Relaxed crystal structures

Eu2Zn2As3 (C2/m), relaxed in PBE:
{"group": "C2/m", "cell": {"a": 15.783, "b": 4.245, "c": 11.889, "beta": 125.99}, "sites": [["Eu", "4i", 0.1012, 0, 0.4464], ["Eu", "4i", 0.2323, 0, 0.8351], ["Zn", "4i", 0.0912, 0, 0.1574], ["Zn", "4i", 0.4557, 0, 0.1838], ["As", "4i", 0.1138, 0, 0.9628], ["As", "4i", 0.3429, 0, 0.6935], ["As", "4i", 0.4177, 0, 0.3694]]}

Gd2MgZn (P4/mmm), relaxed in PBE:
{"group": "P4/mmm", "cell": {"a": 3.652, "c": 7.727}, "sites": [["Gd", "2h", 0.5, 0.5, 0.2272], ["Zn", "1a", 0, 0, 0], ["Mg", "1b", 0, 0, 0.5]]}

Gd3ZnAl (P42nm), relaxed in PBE:
{"group": "P4_2nm", "cell": {"a": 8.338, "c": 7.505}, "sites": [["Gd", "4c", 0.3496, 0.3496, 0], ["Gd", "4c", 0.2941, 0.2941, 0.4974], ["Gd", "4b", 0, 0.5, 0.2476], ["Al", "4c", 0.1164, 0.1164, 0.1885], ["Zn", "4c", 0.1179, 0.1179, 0.8119]]}

GdZnSi (P63/mmc), relaxed in PBE:
{"group": "P6_3/mmc", "cell": {"a": 4.139, "c": 8.154}, "sites": [["Gd", "2a", 0, 0, 0], ["Zn", "2c", "1/3", "2/3", 0.25], ["Si", "2d", "1/3", "2/3", 0.75]]}

Gd4ZnAl (Pmc21), relaxed in PBE:
{"group": "Pmc2_1", "cell": {"a": 5.105, "b": 9.447, "c": 6.685}, "sites": [["Gd", "2a", 0, 0.95, 0.02], ["Gd", "2a", 0, 0.321, 0.1906], ["Al", "2a", 0, 0.3526, 0.7175], ["Gd", "2b", 0.5, 0.5461, 0.9777], ["Gd", "2b", 0.5, 0.1714, 0.8269], ["Zn", "2b", 0.5, 0.1495, 0.2856]]}

Gd6ZnAl3 (Cmm2), relaxed in PBE:
{"group": "Cmm2", "cell": {"a": 11.828, "b": 11.817, "c": 7.533}, "sites": [["Gd", "4d", 0.3475, 0, 0], ["Gd", "4e", 0, 0.1494, 0.5036], ["Gd", "4d", 0.2904, 0, 0.5038], ["Gd", "4e", 0, 0.2044, -0.0023], ["Gd", "4c", 0.25, 0.25, 0.251], ["Gd", "4c", 0.25, 0.25, 0.7511], ["Al", "4d", 0.1161, 0, 0.1926], ["Zn", "4d", 0.1173, 0, 0.8155], ["Al", "4e", 0, 0.3833, 0.31], ["Al", "4e", 0, 0.3834, 0.6901]]}

LiGd6ZnAl2 (Cmm2), relaxed in PBE:
{"group": "Cmm2", "cell": {"a": 11.865, "b": 11.811, "c": 7.629}, "sites": [["Gd", "4d", 0.3453, 0, 0.006], ["Gd", "4e", 0, 0.1458, 0.497], ["Gd", "4d", 0.2841, 0, 0.4969], ["Gd", "4e", 0, 0.2044, -0.0024], ["Gd", "4c", 0.25, 0.25, 0.2534], ["Gd", "4c", 0.25, 0.25, 0.7512], ["Al", "4d", 0.115, 0, 0.1895], ["Zn", "4d", 0.1187, 0, 0.8143], ["Al", "4e", 0, 0.3845, 0.3036], ["Li", "4e", 0, 0.3836, 0.6686]]}

Gd6MgZnAl2 (Cmm2), relaxed in PBE:
{"group": "Cmm2", "cell": {"a": 11.912, "b": 11.97, "c": 7.652}, "sites": [["Gd", "4d", 0.3441, 0, 0.008], ["Gd", "4e", 0, 0.1432, 0.4944], ["Gd", "4d", 0.2831, 0, 0.4941], ["Gd", "4e", 0, 0.2005, 0.0027], ["Gd", "4c", 0.25, 0.25, 0.2544], ["Gd", "4c", 0.25, 0.25, 0.7522], ["Al", "4d", 0.1153, 0, 0.1887], ["Zn", "4d", 0.1181, 0, 0.8126], ["Al", "4e", 0, 0.3841, 0.302], ["Mg", "4e", 0, 0.3782, 0.6832]]}

Gd6ZnAl (P4/mmm), relaxed in PBE:
{"group": "P4/mmm", "cell": {"a": 5.081, "c": 8.834}, "sites": [["Zn", "1a", 0, 0, 0], ["Al", "1c", 0.5, 0.5, 0], ["Gd", "4i", 0, 0.5, 0.2078], ["Gd", "1b", 0, 0, 0.5], ["Gd", "1d", 0.5, 0.5, 0.5]]}

Gd4ZnAl (I422), relaxed in PBE:
{"group": "I422", "cell": {"a": 7.481, "c": 5.992}, "sites": [["Zn", "2a", 0, 0, 0], ["Al", "2b", 0, 0, 0.5], ["Gd", "8j", 0.1629, 0.6629, 0.25]]}
